Relaxed structures: P63/mmc Ti2GaN(0001) on P63mc AlN(0001)B

4 cells of Ti2GaN(0001) on 4 of AlN(0001)B, with [2-1-10] along [11-20]; the film is strained by +3.6% and +3.6% in the plane and −2.0% along its normal. The learned potential PET-MAD placed the film on the substrate, for up to three pairs of terminations. DFT then relaxed up to 6 Å on each side of the interface, with the rest of the substrate held and the rest of the film rigid, and the same atoms of each slab alone.

The interface (36 Al, 8 Ga, 44 N and 16 Ti atoms), relaxed in r2SCAN+rVV10:
104
Lattice="6.2031 0 0 3.1016 5.3721 0 0 0 48" pbc="T T F"
N 3.1 5.369 6.961
Al 1.361 0.788 8.045
Al 4.839 0.787 8.044
Al 3.099 3.798 8.045
N 3.099 1.789 8.409
Al 6.2 3.582 8.671
N 6.2 1.818 8.878
N 4.672 4.463 8.88
N 7.728 4.463 8.879
Al 3.1 1.791 10.52
Al 6.202 1.767 10.744
Al 4.63 4.489 10.746
Al 7.775 4.49 10.745
N 1.576 0.911 11.269
N 4.624 0.911 11.27
N 3.1 3.551 11.27
N 6.202 3.581 11.287
Al 1.551 0.895 13.172
Al 4.652 0.895 13.172
Al 3.102 3.581 13.172
Al 6.203 3.581 13.172
N 3.102 1.791 13.761
N 6.203 1.791 13.761
N 4.652 4.477 13.761
N 7.754 4.477 13.761
Al 3.102 1.791 15.658
Al 6.203 1.791 15.658
Al 4.652 4.477 15.658
Al 7.754 4.477 15.658
N 1.551 0.895 16.247
N 4.652 0.895 16.247
N 3.102 3.581 16.247
N 6.203 3.581 16.247
Al 1.551 0.895 18.144
Al 4.652 0.895 18.144
Al 3.102 3.581 18.144
Al 6.203 3.581 18.144
N 3.102 1.791 18.733
N 6.203 1.791 18.733
N 4.652 4.477 18.733
N 7.754 4.477 18.733
Al 3.102 1.791 20.63
Al 6.203 1.791 20.63
Al 4.652 4.477 20.63
Al 7.754 4.477 20.63
N 1.551 0.895 21.219
N 4.652 0.895 21.219
N 3.102 3.581 21.219
N 6.203 3.581 21.219
Al 1.551 0.895 23.116
Al 4.652 0.895 23.116
Al 3.102 3.581 23.116
Al 6.203 3.581 23.116
N 3.102 1.791 23.718
N 6.203 1.791 23.718
N 4.652 4.476 23.718
N 7.754 4.477 23.715
Al 3.107 1.794 25.609
Al 6.197 1.794 25.61
Al 4.652 4.47 25.61
Al 7.753 4.476 25.606
N 1.551 0.896 26.19
N 4.652 0.893 26.206
N 3.1 3.582 26.205
N 6.203 3.582 26.204
Al 1.551 0.896 28.046
Al 4.646 0.808 28.107
Al 3.022 3.62 28.106
Al 6.285 3.629 28.105
N 3.107 1.794 28.763
N 6.195 1.79 28.756
N 4.647 4.472 28.756
Ti 0.01 0.007 30.216
Ti 3.099 0.008 30.207
Ti 1.555 2.682 30.206
Ti 4.657 2.69 30.257
N 1.555 0.899 31.349
N 4.656 0.883 31.351
N 3.091 3.592 31.351
N 6.219 3.592 31.355
Ti 3.12 1.802 32.431
Ti 6.19 1.8 32.431
Ti 4.653 4.463 32.431
Ti 7.755 4.479 32.43
Ga 0.001 0.001 34.557
Ga 3.103 0.001 34.557
Ga 1.552 2.687 34.557
Ga 4.653 2.687 34.557
Ti 3.096 1.792 36.665
Ti 6.197 1.792 36.665
Ti 4.646 4.478 36.665
Ti 7.748 4.478 36.665
N 1.545 0.896 37.775
N 4.647 0.896 37.775
N 3.096 3.582 37.775
N 6.197 3.582 37.775
Ti 3.097 0.002 38.887
Ti 6.198 0.002 38.887
Ti 4.648 2.688 38.887
Ti 7.749 2.688 38.887
Ga 3.1 1.794 41.011
Ga 6.202 1.794 41.011
Ga 4.651 4.48 41.011
Ga 7.752 4.48 41.011

The strained slab of P63/mmc Ti2GaN(0001) alone (8 Ga, 8 N and 16 Ti atoms), relaxed in r2SCAN+rVV10:
32
Lattice="6.2031 0 0 3.1016 5.3721 0 0 0 24" pbc="T T F"
Ti 4.644 2.684 6.6
Ti 7.746 2.684 6.6
Ti 6.195 5.37 6.6
Ti 9.297 5.37 6.6
N 1.548 0.897 7.681
N 4.649 0.897 7.681
N 3.098 3.583 7.681
N 6.2 3.583 7.681
Ti 3.101 1.794 8.797
Ti 6.202 1.794 8.797
Ti 4.652 4.479 8.797
Ti 7.753 4.479 8.797
Ga 3.099 0.001 10.92
Ga 6.201 0.001 10.92
Ga 4.65 2.687 10.92
Ga 7.751 2.687 10.92
Ti 3.092 1.792 13.027
Ti 6.194 1.792 13.027
Ti 4.643 4.478 13.027
Ti 7.745 4.478 13.027
N 1.542 0.896 14.137
N 4.643 0.896 14.137
N 3.092 3.582 14.137
N 6.194 3.582 14.137
Ti 3.093 0.002 15.249
Ti 6.195 0.002 15.249
Ti 4.644 2.688 15.249
Ti 7.746 2.688 15.249
Ga 3.096 1.795 17.373
Ga 6.198 1.795 17.373
Ga 4.647 4.481 17.373
Ga 7.749 4.481 17.373
